Relaxed surfaces of SnGe4Si5 (I-4)

Miller indices refer to the conventional cell with roughly a = 8.9 Å, c = 5.6 Å. A slab's termination, or an adsorbate's site, needn't be the most stable one. Unless it was free, the lattice is the bulk crystal's, which may come from another functional.

A (110) slab (16 Ge, 20 Si and 4 Sn atoms), relaxed in r2SCAN with the first 14 atoms held:
40
Lattice="6.8922 0 0 2.2864 10.2841 0 0 0 26.8603" pbc="T T F"
Si 4.552 2.02 11.542
Si 2.249 7.162 11.542
Ge 6.875 1.667 12.083
Ge 4.572 6.809 12.083
Si 1.172 3.63 12.786
Si 5.761 8.772 12.786
Ge 3.377 2.924 13.43
Ge 7.967 8.066 13.43
Sn 0 0 14.096
Sn 4.589 5.142 14.096
Ge 7.051 4.57 14.761
Ge 4.748 9.712 14.761
Si 3.404 1.543 15.405
Si 7.993 6.685 15.405
Ge 1.418 5.745 7.174
Sn 5.259 1.691 7.722
Sn 3.546 7.167 8.043
Ge 6.294 7.167 8.366
Ge 0.723 2.2 8.882
Si 2.1 4.218 9.072
Si 7.029 9.494 9.067
Ge 4.453 3.586 9.663
Ge 2.335 8.824 9.782
Si 5.741 5.669 10.289
Si 1.315 0.473 10.394
Si 7.98 5.16 10.987
Si 5.843 10.264 10.967
Ge 5.662 1.137 16.138
Ge 3.345 6.218 16.131
Si 4.512 8.296 16.673
Si 6.971 3.108 16.762
Si 6.751 7.726 17.161
Si 2.33 2.464 17.311
Si 7.527 9.812 17.906
Si 3.548 4.573 17.952
Si 2.751 0.187 18.337
Si 7.193 5.878 18.518
Ge 3.07 8.966 18.709
Ge 5.805 3.943 18.784
Ge 2.465 6.227 19.454

A (110) slab (16 Ge, 20 Si and 4 Sn atoms), relaxed in r2SCAN:
40
Lattice="5.6342 0 0 0 12.5803 0 0 0 26.8603" pbc="T T F"
Sn 0.647 11.951 7.161
Ge 3.529 7.993 7.719
Ge 1.359 1.726 8.487
Si 2.458 10.198 8.465
Ge 1.535 6.28 8.798
Ge 4.267 11.745 9.031
Si 0.735 4.014 9.09
Si 3.325 1.295 9.643
Si 5.329 7.757 9.559
Si 4.418 3.319 10.348
Si 1.214 9.483 10.335
Si 2.659 4.892 10.753
Si 5.582 11.316 10.958
Ge 1.345 0.729 11.252
Ge 3.952 6.92 11.374
Si 2.643 8.815 12.094
Si 0.071 2.56 12.18
Ge 1.526 4.336 12.804
Ge 4.208 10.565 12.773
Sn 2.691 0.013 13.439
Sn 5.508 6.277 13.421
Ge 4.343 1.954 14.056
Ge 1.39 8.305 14.088
Si 2.889 3.73 14.681
Si 5.46 10.055 14.766
Ge 1.135 11.951 15.487
Ge 4.162 5.562 15.609
Si 2.765 7.554 15.903
Si 5.477 1.399 16.107
Si 1.601 2.971 16.512
Si 4.031 9.387 16.526
Si 0.508 4.995 17.218
Si 2.512 11.113 17.301
Si 3.553 2.276 17.77
Ge 1.45 7.126 17.83
Ge 4.352 0.01 18.062
Ge 4.177 4.564 18.373
Si 5.275 8.673 18.395
Ge 0.712 10.878 19.142
Sn 3.464 6.92 19.7

A (110) slab (8 Ge, 10 Si and 2 Sn atoms), relaxed in r2SCAN with the first 8 atoms held:
20
Lattice="5.6342 0 0 2.8171 6.2902 0 0 0 26.195" pbc="T T F"
Si 2.834 4.98 10.877
Ge 1.288 0.665 11.418
Si 5.617 2.553 12.12
Ge 7.163 4.278 12.765
Sn 2.817 0 13.43
Ge 4.346 2.013 14.096
Si 2.8 3.737 14.74
Ge 4.106 5.625 15.443
Sn 3.339 5.541 7.039
Ge 1.015 1.696 8.133
Si 5.413 3.885 8.391
Ge 7.027 5.596 9.047
Si 2.877 1.317 9.644
Si 4.225 3.164 10.305
Si 5.616 1.279 16.006
Si 7.008 3.093 16.582
Si 5.616 4.987 17.227
Ge 4.39 0.441 17.942
Si 3.26 2.645 17.971
Ge 3.866 4.738 18.978

A (211) slab (16 Ge, 20 Si and 4 Sn atoms), relaxed in r2SCAN with the first 20 atoms held:
40
Lattice="6.8922 0 0 3.4379 9.9528 0 0 0 24.9747" pbc="T T F"
Si 2.34 0.048 10.443
Sn 5.741 5.968 10.449
Si 9.158 7.967 10.39
Si 5.69 1.959 10.474
Si 2.337 3.945 10.489
Ge 3.455 9.933 11.086
Si 3.446 1.988 11.262
Ge 6.973 3.825 11.299
Ge 3.279 5.991 11.327
Ge 6.953 8.107 11.335
Si 3.417 1.999 13.64
Sn 0 0 13.699
Si 6.929 4.033 13.693
Si 3.387 5.944 13.724
Si 6.927 7.929 13.739
Ge 4.607 3.965 14.335
Si 8.035 5.973 14.511
Ge 4.67 7.81 14.549
Ge 4.431 0.023 14.576
Ge 1.212 2.139 14.585
Sn 1.353 1.853 6.612
Si 8.38 5.826 6.832
Ge 6.094 5.72 7.598
Si 4.706 3.822 7.749
Si 8.233 9.692 7.813
Ge 5.933 1.823 8.033
Si 4.79 7.623 7.997
Si 9.313 7.642 8.032
Ge 2.362 3.934 8.069
Ge 5.878 9.746 8.054
Si 8.111 6.128 16.88
Si 1.189 2.266 17.018
Sn 4.296 4.174 17.038
Si 4.391 8.251 16.996
Si 8.004 9.915 17.014
Si 2.261 0.213 17.247
Ge 5.761 6.354 17.185
Ge 5.722 2.014 17.323
Ge 9.106 8.028 18.088
Ge 1.93 4.224 18.278

A (101) slab (24 Ge, 30 Si and 6 Sn atoms), relaxed in r2SCAN with the first 24 atoms held:
60
Lattice="6.8922 0 0 -2.3029 13.5906 0 0 0 28.5594" pbc="T T F"
Ge 4.67 6.453 11.622
Ge 3.518 13.248 11.622
Sn 4.589 1.945 11.9
Sn 3.438 8.741 11.9
Ge 2.128 1.546 12.681
Ge 0.976 8.341 12.681
Si 1.114 3.73 12.804
Si -0.037 10.525 12.804
Ge 5.801 3.4 13.701
Ge 4.65 10.196 13.701
Si 4.626 5.49 13.823
Si 3.475 12.285 13.823
Ge 2.304 5.123 14.355
Ge 1.153 11.919 14.355
Si 2.236 0.358 14.764
Si 1.084 7.153 14.764
Si 6.884 0.007 15.47
Si 5.733 6.802 15.47
Si 5.775 2.095 15.727
Si 4.624 8.89 15.727
Ge 3.518 1.603 16.381
Ge 2.367 8.398 16.381
Sn 2.286 3.891 16.66
Sn 1.135 10.686 16.66
Sn -1.712 12.696 7.213
Ge 3.885 6.66 7.941
Ge 2.779 13.371 8.243
Si 3.555 1.555 8.614
Si 2.095 8.142 8.613
Si 0.193 3.668 8.727
Ge -0.395 8.151 8.727
Ge 1.134 1.361 8.905
Si -1.266 10.515 8.975
Ge 4.803 3.317 9.538
Ge 3.333 9.968 9.579
Si 3.418 5.28 9.948
Si 2.159 11.97 10.071
Si 1.147 4.808 10.634
Si -0.102 11.631 10.725
Si 0.037 6.962 10.904
Si 1.186 0.141 10.999
Ge -0.161 3.464 17.399
Si 5.901 5.688 17.533
Ge -1.43 10.245 17.579
Si 4.53 12.569 17.621
Ge 3.721 5.4 18.408
Ge 2.268 12.278 18.425
Si 2.525 7.418 18.544
Si 3.371 0.769 18.681
Ge 1.018 0.415 19.277
Ge 0.351 6.626 19.34
Si 3.863 9.107 19.548
Si -0.26 2.535 19.585
Si -0.738 8.782 19.775
Si 3.02 3.785 19.95
Si 4.428 1.986 20.405
Si 2.852 11.04 20.443
Ge 0.361 10.787 20.617
Ge 0.868 4.382 20.872
Sn -1.701 12.406 21.479

A (130) slab (32 Ge, 40 Si and 8 Sn atoms), relaxed in r2SCAN:
80
Lattice="5.6342 0 0 0 28.1305 0 0 0 25.5322" pbc="T T F"
Ge 4.923 15.804 7.109
Si 4.6 27.413 7.264
Ge 4.377 5.345 7.682
Ge 0.559 1.021 7.829
Ge 0.857 17.723 7.839
Sn 0.437 7.812 7.983
Sn 3.415 21.912 8.029
Si 2.75 0.139 8.519
Si 0.456 13.941 8.625
Si 3.062 16.864 8.593
Si 5.484 19.822 8.614
Si 5.344 3.148 8.661
Si 2.32 5.931 8.769
Si 5.325 25.917 8.903
Si 2.184 12.196 9.104
Ge 1.386 9.998 9.822
Ge 4.43 12.651 9.797
Ge 4.29 23.893 9.831
Ge 1.507 21.077 9.861
Ge 1.707 26.586 9.886
Ge 3.954 1.63 9.953
Ge 4.236 7.045 9.959
Ge 1.495 15.612 9.995
Si 4.275 18.341 10.003
Si 1.26 4.288 10.068
Si 2.835 8.614 11.261
Si 2.889 19.725 11.279
Si 0.112 22.566 11.257
Sn 5.51 28.04 11.277
Si 2.651 2.971 11.429
Si 5.541 5.668 11.418
Si 5.576 11.163 11.383
Si 0.039 16.972 11.35
Si 2.867 25.118 11.406
Sn 2.901 14.042 11.52
Ge 1.319 7.243 12.61
Ge 1.679 18.197 12.624
Ge 4.149 21.28 12.601
Ge 1.406 1.431 12.769
Ge 4.223 4.195 12.763
Si 4.18 9.871 12.773
Si 1.363 23.885 12.76
Ge 1.332 12.476 12.931
Ge 4.496 15.56 12.909
Ge 4.136 26.513 12.922
Sn 0.084 19.715 14.012
Si 5.468 2.655 14.103
Si 0.05 8.638 14.126
Si 2.759 22.594 14.15
Si 2.723 28.089 14.114
Si 2.856 16.784 14.182
Sn 2.693 5.717 14.256
Si 2.929 11.19 14.276
Si 0.072 14.032 14.253
Si 0.018 25.143 14.271
Si 4.077 1.338 15.464
Si 1.458 15.416 15.529
Ge 4.312 18.145 15.537
Ge 1.137 3.997 15.579
Ge 4.524 7.171 15.646
Ge 1.419 26.712 15.573
Ge 1.473 9.863 15.701
Ge 4.324 12.679 15.672
Ge 1.613 21.105 15.735
Ge 4.203 23.758 15.71
Si 5.001 21.56 16.428
Si 2.507 7.84 16.629
Si 5.137 27.826 16.763
Si 2.527 2.478 16.871
Si 2.667 13.935 16.918
Si 0.245 16.893 16.939
Si 3.273 19.816 16.907
Si 5.568 5.487 17.013
Sn 0.598 11.845 17.503
Sn 3.254 25.945 17.549
Ge 3.376 4.605 17.703
Ge 3.674 16.034 17.693
Ge 1.56 0.282 17.85
Si 1.783 6.344 18.269
Ge 2.106 17.953 18.423

A (100) slab (12 Ge, 15 Si and 3 Sn atoms), relaxed in r2SCAN with the first 10 atoms held:
30
Lattice="5.6342 0 0 0 8.8956 0 0 0 26.744" pbc="T T F"
Si 1.409 0 11.588
Sn 2.817 4.448 11.588
Ge 4.346 2.554 12.54
Si 0.017 7.179 12.467
Si 2.8 0.879 13.304
Ge 1.288 5.4 13.481
Ge 4.106 7.943 14.142
Si 5.617 3.568 14.319
Ge 1.529 1.894 15.083
Si 2.834 6.164 15.156
Sn 0.698 0.441 6.88
Si 3.333 4.782 7.871
Si 2.583 2.502 7.972
Ge 1.697 6.738 7.994
Ge 4.274 0.872 8.841
Si 5.489 5.323 8.844
Ge 1.194 3.475 9.734
Si 2.809 8.012 9.809
Si 5.6 1.663 10.718
Ge 4.329 6.377 10.671
Si 4.234 4.458 15.992
Sn 5.629 0.017 16.096
Si 2.818 2.827 16.901
Ge 1.502 6.872 17.081
Si 5.364 5.351 17.852
Ge 4.045 1.035 18.034
Ge 1.431 3.726 18.705
Si 0.655 1.419 18.79
Si 2.268 8.502 18.879
Ge 3.115 6.076 19.116

A (310) slab (32 Ge, 40 Si and 8 Sn atoms), relaxed in r2SCAN:
80
Lattice="5.6342 0 0 0 28.1305 0 0 0 25.5322" pbc="T T F"
Ge 4.042 20.254 7.527
Si 3.476 24.482 7.641
Ge 1.583 6.126 7.744
Ge 1.91 2.234 7.941
Ge 4.401 16.408 7.894
Si 2.865 22.317 8.212
Ge 4.265 11.782 8.365
Si 0.781 8.293 8.52
Si 3.02 18.332 8.501
Si 0.548 4.14 8.593
Sn 3.139 14.193 8.742
Sn 0.565 0.037 8.761
Ge 1.653 25.717 8.901
Si 2.532 10.003 9.059
Si 5.293 24.33 9.191
Ge 4.177 8.264 9.281
Ge 0.803 22.222 9.283
Si 3.092 6.13 9.615
Si 5.332 20.126 9.631
Si 4.339 4.193 9.994
Si 1.202 18.331 9.969
Si 5.466 16.392 10.115
Si 2.921 2.269 10.194
Ge 1.089 14.33 10.385
Ge 4.187 0.223 10.566
Si 5.381 12.317 10.606
Si 2.731 26.445 10.993
Ge 1.437 10.612 11.098
Sn 2.566 22.535 11.34
Ge 4.212 24.602 11.29
Sn 0.143 8.402 11.45
Ge 1.76 6.328 11.634
Ge 4.076 20.416 11.647
Si 0.165 4.521 11.841
Si 2.575 18.565 11.902
Ge 1.358 2.464 12.048
Ge 3.947 16.575 11.988
Si 2.696 14.527 12.252
Si 0.022 0.468 12.495
Si 4.168 12.67 12.624
Si 1.351 26.713 12.908
Si 2.839 10.784 13.037
Si 5.513 24.856 13.28
Ge 4.175 8.788 13.484
Ge 1.13 22.807 13.544
Si 5.392 20.818 13.631
Si 2.982 6.731 13.692
Ge 4.577 4.924 13.898
Ge 1.259 18.967 13.885
Sn 2.96 2.85 14.082
Ge 1.395 14.781 14.242
Sn 5.383 16.847 14.192
Ge 4.254 0.64 14.434
Si 5.548 12.937 14.54
Si 2.564 27.066 14.926
Ge 1.37 11.03 14.966
Ge 3.906 25.052 15.147
Si 0.104 8.983 15.338
Si 2.649 22.991 15.417
Si 1.522 7.059 15.538
Si 4.019 21.052 15.563
Si 0.274 5.123 15.918
Si 2.515 19.257 15.901
Ge 3.62 17.16 16.25
Ge 1.36 2.988 16.252
Si 2.476 15.053 16.342
Si 5.349 1.25 16.473
Ge 4.47 13.665 16.631
Sn 3.382 11.215 16.771
Sn 0.322 25.189 16.791
Si 3.365 7.112 16.94
Si 3.598 2.959 17.012
Si 0.203 21.05 17.031
Ge 1.448 27.601 17.168
Si 0.048 17.065 17.32
Ge 4.728 9.018 17.591
Ge 1.584 22.975 17.638
Ge 4.4 5.126 17.788
Si 0.659 14.9 17.891
Ge 1.224 19.129 18.005

A (121) slab (32 Ge, 40 Si and 8 Sn atoms), relaxed in r2SCAN with the first 28 atoms held:
80
Lattice="10.5298 0 0 4.5004 13.029 0 0 0 27.2791" pbc="T T F"
Ge 9.061 0.593 11.37
Ge 11.312 7.107 11.37
Si 9.071 2.977 11.65
Si 11.321 9.491 11.65
Ge 6.888 3.759 12.307
Ge 9.138 10.273 12.307
Si 6.706 6.154 12.36
Si 8.956 12.669 12.36
Si 2.261 0.428 12.827
Si 4.511 6.943 12.827
Si 2.259 2.803 12.957
Si 4.51 9.318 12.957
Ge 10.543 3.465 13.486
Ge 12.793 9.979 13.486
Sn 10.53 6.074 13.64
Sn 12.78 12.588 13.64
Ge 5.862 0.413 14.146
Ge 8.112 6.927 14.146
Si 6.038 2.809 14.341
Si 8.289 9.323 14.341
Ge 3.797 3.629 14.62
Ge 6.047 10.144 14.62
Si 3.806 6.013 14.899
Si 6.056 12.528 14.899
Ge 9.902 0.281 15.557
Si 9.72 2.677 15.61
Ge 12.152 6.795 15.557
Si 11.971 9.191 15.61
Sn 4.447 11.997 7.229
Ge 5.807 3.939 7.707
Ge 8.263 10.304 7.656
Ge 11.311 7.249 7.811
Ge 8.641 0.84 8.04
Si 8.004 3.127 8.415
Si 10.44 9.407 8.377
Si 1.498 3.099 8.799
Si 5.65 6.148 8.761
Ge 3.489 7.396 8.846
Si 8.119 12.42 8.794
Ge 1.493 0.578 8.968
Si 3.738 9.896 9.025
Si 9.9 3.88 9.613
Si 9.866 6.284 9.613
Si 12.084 10.472 9.641
Si 11.945 12.789 9.773
Ge 7.503 6.983 10.138
Ge 5.208 0.462 10.229
Sn 5.259 3.114 10.291
Sn 7.557 9.663 10.267
Ge 2.732 3.862 10.787
Ge 5.099 10.406 10.918
Si 3.025 6.303 11.039
Si 5.266 12.791 11.111
Si 9.8 9.96 16.008
Si 7.52 3.467 16.069
Si 9.802 12.314 16.194
Si 7.559 5.878 16.251
Ge 5.326 6.617 16.767
Ge 7.538 12.85 16.759
Sn 2.979 2.471 16.921
Sn 5.355 9.409 17.091
Ge 11.119 3.452 17.439
Ge 13.322 10.039 17.402
Si 11.375 5.88 17.725
Si 13.564 12.469 17.654
Ge 9.062 6.573 18.049
Ge 11.231 12.975 18.045
Si 6.743 2.457 18.132
Si 9.491 9.025 18.139
Ge 4.723 3.759 18.362
Si 6.529 11.489 18.492
Si 10.219 1.799 19.014
Si 11.826 8.997 18.985
Si 4.647 6.01 19.062
Ge 8.48 3.379 19.508
Si 4.564 12.564 19.537
Si 12.648 6.713 19.602
Ge 10.511 10.994 19.683
Ge 8.139 10.158 19.887
Sn 7.429 5.898 20.221

A (210) slab (24 Ge, 30 Si and 6 Sn atoms), relaxed in r2SCAN:
60
Lattice="5.6342 0 0 0 19.8913 0 0 0 24.4869" pbc="T T F"
Ge 4.127 19.858 6.617
Ge 4.583 3.764 6.993
Ge 4.537 8.179 7.042
Ge 4.176 11.976 7.173
Si 4.167 15.92 7.232
Si 3.195 1.911 7.687
Sn 3.211 5.949 7.675
Si 3.139 17.952 7.699
Si 3.146 9.96 7.885
Si 3.091 13.983 7.992
Sn 5.387 0.035 9.071
Ge 1.045 13.886 9.076
Si 5.55 11.772 9.171
Si 5.501 15.969 9.154
Ge 1.422 2.106 9.278
Si 5.515 3.977 9.268
Si 5.543 7.986 9.288
Si 1.327 9.891 9.332
Ge 1.378 17.826 9.26
Ge 1.217 5.968 9.386
Sn 2.784 13.927 11.133
Si 4.132 3.954 11.216
Ge 4.058 7.921 11.199
Ge 4.271 11.775 11.197
Ge 4.248 16.102 11.213
Ge 3.999 0.017 11.308
Si 2.709 2.039 11.325
Si 2.752 5.886 11.259
Si 2.735 9.932 11.257
Si 2.663 17.927 11.318
Ge 1.182 1.972 13.179
Si 5.48 3.953 13.168
Si 5.552 11.949 13.23
Si 5.569 15.995 13.228
Si 5.526 19.842 13.162
Ge 1.431 5.779 13.274
Ge 1.454 10.106 13.289
Ge 1.241 13.96 13.288
Si 1.315 17.927 13.271
Sn 5.601 7.953 13.354
Ge 4.034 15.912 15.101
Ge 4.195 4.054 15.227
Si 4.144 11.989 15.155
Si 2.725 13.895 15.199
Si 2.698 17.903 15.219
Ge 4.239 19.774 15.208
Si 2.684 5.912 15.333
Si 2.733 10.108 15.316
Sn 2.57 1.954 15.415
Ge 3.862 7.995 15.411
Si 0.274 7.898 16.495
Si 0.328 11.92 16.602
Si 0.378 0.078 16.8
Si 0.322 3.929 16.788
Sn 0.394 15.932 16.812
Si 1.35 5.96 17.255
Ge 1.359 9.904 17.314
Ge 1.72 13.701 17.445
Ge 1.766 18.116 17.493
Ge 1.31 2.022 17.869

A (321) slab (20 Ge, 25 Si and 5 Sn atoms), relaxed in r2SCAN with the first 18 atoms held:
50
Lattice="6.8922 0 0 1.135 14.3115 0 0 0 25.9571" pbc="T T F"
Si 2.295 0.927 11.095
Si 5.704 11.171 11.148
Ge 6.893 13.243 11.38
Sn 2.286 9.238 11.66
Ge 3.498 11.522 12.037
Si 5.775 7.276 12.158
Ge 6.717 9.459 12.509
Si 2.236 5.339 12.595
Si 5.778 3.471 12.999
Ge 3.518 7.344 12.974
Si 2.266 1.478 13.408
Si 6.884 5.546 13.355
Ge 3.455 3.551 13.64
Sn 6.876 13.856 13.92
Ge 6.953 1.829 14.297
Si 3.472 11.895 14.418
Ge 4.414 14.078 14.769
Si 6.825 9.958 14.855
Si 4.901 12.462 7.378
Sn 0.56 0.952 7.5
Ge 6.273 14.178 8.345
Ge 2.664 12.786 8.377
Si 1.328 10.799 8.536
Sn 4.667 4.487 8.849
Si 4.821 8.752 8.81
Si 5.879 10.839 8.778
Ge 2.455 8.749 8.932
Si 1.246 6.752 9.496
Si 1.095 2.511 9.812
Ge 5.779 6.814 9.772
Ge 2.311 4.697 10.165
Si 4.544 0.825 10.413
Ge 5.787 2.857 10.691
Si 2.337 13.167 10.755
Si 3.381 8.156 15.248
Ge 1.187 11.969 15.185
Si 4.603 10.142 15.544
Si 6.995 6.104 15.772
Ge 4.647 6.343 16.104
Ge 1.177 8.383 16.212
Sn 3.2 4.148 16.29
Si 6.898 2.142 16.716
Ge 4.541 2.06 17.132
Si 4.47 14.298 17.233
Si 1.008 0.085 17.386
Ge 0.824 4.413 17.475
Si 4.023 11.036 17.599
Si 7.852 12.354 17.566
Ge 1.912 10.132 18.322
Ge 5.559 12.617 18.628

A (112) slab (16 Ge, 20 Si and 4 Sn atoms), relaxed in r2SCAN with the first 16 atoms held:
40
Lattice="6.8922 0 0 0 12.5803 0 0 0 24.025" pbc="T T F"
Si 5.706 1.31 10.195
Ge 2.285 10.568 10.319
Ge 3.613 6.956 10.651
Si 6.855 10.027 10.672
Si 4.598 3.145 11.223
Sn 1.151 6.29 11.223
Ge 5.68 11.915 11.576
Si 2.354 2.553 11.743
Ge 6.812 8.303 12.346
Si 3.475 11.271 12.282
Si 4.555 7.6 12.766
Ge 1.134 4.278 12.89
Ge 2.462 0.665 13.222
Si 5.704 3.737 13.243
Sn 0 0 13.794
Si 3.446 9.435 13.794
Ge 2.558 7.517 7.251
Ge 3.287 4.995 7.47
Ge 4.833 0.825 7.867
Si 6.448 11.639 8.022
Si 0.433 7.647 8.192
Sn 2.169 12.466 8.48
Si 1.467 4.102 8.645
Si 5.833 9.421 8.61
Ge 6.586 5.573 9.014
Si 3.522 8.793 9.114
Ge 1.12 1.986 9.741
Si 4.399 4.943 9.661
Ge 4.724 5.703 14.218
Si 1.166 8.891 14.346
Si 2.474 5.09 14.817
Ge 5.619 2.024 14.957
Si 3.323 1.279 15.366
Ge 0.864 6.74 15.402
Si 4.686 10.649 15.446
Ge 0.248 10.69 15.697
Si 1.863 3.098 15.809
Si 6.709 3.216 16.748
Ge 2.973 11.825 16.733
Sn 5.744 5.768 16.785

A (301) slab (32 Ge, 40 Si and 8 Sn atoms), relaxed in r2SCAN with the first 30 atoms held:
80
Lattice="10.5352 0 0 3.0239 16.128 0 0 0 24.776" pbc="T T F"
Ge 2.092 2.025 10.728
Ge 8.871 10.089 10.728
Si 8.244 7.776 10.861
Si 4.488 15.84 10.861
Ge 6.143 0.772 11.319
Si 1.533 6.59 11.275
Ge 2.388 8.836 11.319
Si 8.312 14.654 11.275
Si 6.032 7.716 11.732
Si 12.811 15.78 11.732
Si 5.269 5.467 11.862
Si 12.048 13.531 11.862
Ge 9.868 6.685 12.257
Ge 6.113 14.749 12.257
Sn 9.039 4.21 12.388
Sn 5.284 12.274 12.388
Ge 2.999 5.253 12.624
Ge 9.779 13.317 12.624
Si 2.302 2.965 12.93
Si 9.082 11.029 12.93
Ge 6.611 4.13 13.352
Ge 2.856 12.194 13.352
Si 5.984 1.817 13.485
Si 2.228 9.881 13.485
Si 9.808 0.631 13.899
Ge 10.663 2.877 13.943
Si 6.052 8.695 13.899
Ge 6.907 10.941 13.943
Si 3.772 1.757 14.356
Si 10.551 9.821 14.356
Sn 10.704 1.022 7.146
Ge 5.422 0.98 7.278
Ge 11.96 8.77 7.457
Ge 7.917 0.214 7.908
Si 3.733 5.54 8.134
Si 7.192 15.309 8.227
Si 10.727 6.985 8.41
Ge 8.302 7.015 8.511
Ge 3.486 7.813 8.498
Ge 4.731 15.187 8.52
Si 10.584 14.185 8.751
Si 7.682 11.222 8.944
Si 0.699 3.037 9.084
Si 1.583 5.286 9.076
Si 3.986 12.972 9.101
Si 7.684 4.832 9.218
Si 8.354 13.511 9.172
Ge 5.356 4.569 9.617
Ge 12.199 12.653 9.604
Sn 4.558 2.021 9.672
Sn 11.317 10.105 9.669
Ge 5.446 11.264 9.882
Ge 9.026 3.061 9.99
Si 8.274 0.781 10.292
Si 4.589 8.991 10.279
Si 9.894 7.54 14.486
Si 5.948 15.611 14.556
Ge 7.592 0.726 14.924
Ge 3.814 8.77 14.937
Sn 2.918 6.196 15.131
Sn 9.949 14.244 15.154
Ge 7.636 7.533 15.31
Ge 3.682 15.473 15.389
Si 6.724 5.153 15.622
Si 2.963 13.149 15.584
Ge 7.375 13.921 15.612
Si 10.483 4.374 16.008
Si 3.538 3.281 16.137
Si 8.328 3.593 16.338
Si 6.753 11.628 16.253
Ge 11.133 6.637 16.355
Si 11.215 10.765 16.424
Si 4.319 11.413 16.406
Ge 8.672 9.789 16.705
Ge 1.331 2.649 16.788
Ge 4.685 5.168 17.009
Ge 11.481 13.107 17.027
Si 2.913 9.703 17.055
Si 8.104 1.497 17.16
Sn 10.598 0.539 17.774

A (132) slab (24 Ge, 30 Si and 6 Sn atoms), relaxed in r2SCAN with the first 20 atoms held:
60
Lattice="6.8922 0 0 -2.2864 16.2489 0 0 0 24.5332" pbc="T T F"
Ge 1.071 4.102 11.121
Si 5.706 3.292 11.241
Si -1.084 13.027 11.246
Si 1.114 6.496 11.326
Ge 3.437 7.138 11.257
Sn 3.454 9.752 11.274
Ge -0.976 10.629 11.296
Si 1.16 13.814 11.274
Si 1.188 16.192 11.283
Ge 5.68 0.888 11.422
Ge 4.525 13.853 13.112
Ge 2.285 0.641 13.248
Si 4.656 6.529 13.236
Si 2.269 13.044 13.232
Si 6.855 -0.001 13.316
Sn 2.303 3.254 13.264
Ge 4.765 4.132 13.287
Si 0.008 7.317 13.264
Si 0.037 9.695 13.273
Ge 2.242 10.64 13.412
Ge 5.775 0.83 6.603
Si -1.24 13.15 6.947
Ge 1.303 3.645 6.976
Ge 3.935 7.261 6.998
Sn 1.554 6.208 7.621
Si 1.544 16.23 7.729
Si 6.029 2.913 7.787
Si 3.727 9.554 7.756
Si -1.371 10.974 7.816
Ge 0.87 13.982 7.77
Sn 6.72 0.107 9.106
Ge 2.158 10.599 9.12
Si 2.33 3.355 9.202
Si 4.591 6.434 9.248
Ge 4.674 13.607 9.183
Ge 2.384 0.931 9.343
Si 4.598 4.045 9.285
Si -0.04 9.751 9.283
Si 2.322 12.961 9.339
Ge -0.066 7.339 9.373
Ge 3.372 7.34 15.134
Si 5.704 0.845 15.213
Ge -1.182 10.424 15.247
Si 3.477 0.056 15.261
Si 5.733 3.225 15.311
Si 1.078 6.589 15.269
Si 3.409 9.728 15.329
Ge 1.295 13.923 15.252
Ge 1.032 4.178 15.407
Sn -1.228 13.075 15.377
Si 2.606 2.98 16.653
Si 0.464 9.531 16.693
Si 2.765 12.834 16.742
Si -2.052 15.985 16.694
Sn 4.994 6.257 16.893
Ge 2.345 0.703 17.309
Si 2.446 10.576 17.304
Ge 4.735 3.675 17.511
Ge 0.478 7.296 17.568
Ge 4.65 13.861 17.81

A (001) slab (16 Ge, 20 Si and 4 Sn atoms), relaxed in r2SCAN with the first 15 atoms held:
40
Lattice="8.8956 0 0 0 8.8956 0 0 0 25.4283" pbc="T T F"
Si 2.732 0.879 11.349
Si 6.164 8.016 11.349
Si 8.016 2.732 11.382
Sn 4.448 4.448 11.366
Si 0.879 6.164 11.382
Ge 7.002 0.953 12.654
Ge 1.894 7.943 12.654
Si 0 4.448 12.774
Ge 3.495 2.554 12.894
Ge 5.4 6.341 12.894
Sn 0 0 14.183
Si 5.327 1.716 14.2
Si 1.716 3.568 14.166
Si 7.179 5.327 14.166
Si 3.568 7.179 14.2
Ge 4.71 5.897 7.251
Si 8.846 5.626 7.783
Ge 3.674 3.689 7.938
Sn 0.74 8.375 7.922
Si 5.127 1.865 8.532
Si 1.384 3.822 8.591
Si 6.697 5.461 8.617
Si 3.22 7.36 8.611
Ge 6.364 3.441 9.833
Si 4.42 0.027 9.932
Ge 2.588 5.484 9.937
Ge 0.89 1.781 9.958
Ge 8.067 7.143 9.977
Si 4.469 0.044 15.617
Ge 6.191 3.5 15.568
Ge 2.751 5.306 15.567
Ge 1.07 1.899 15.664
Ge 7.975 6.884 15.758
Si 7.809 2.035 16.628
Si 6.632 8.609 16.637
Si 1.106 6.524 16.877
Si 3.028 1.373 17.003
Sn 4.244 3.928 17.49
Ge 1.25 8.731 17.715
Ge 7.865 0.608 18.554
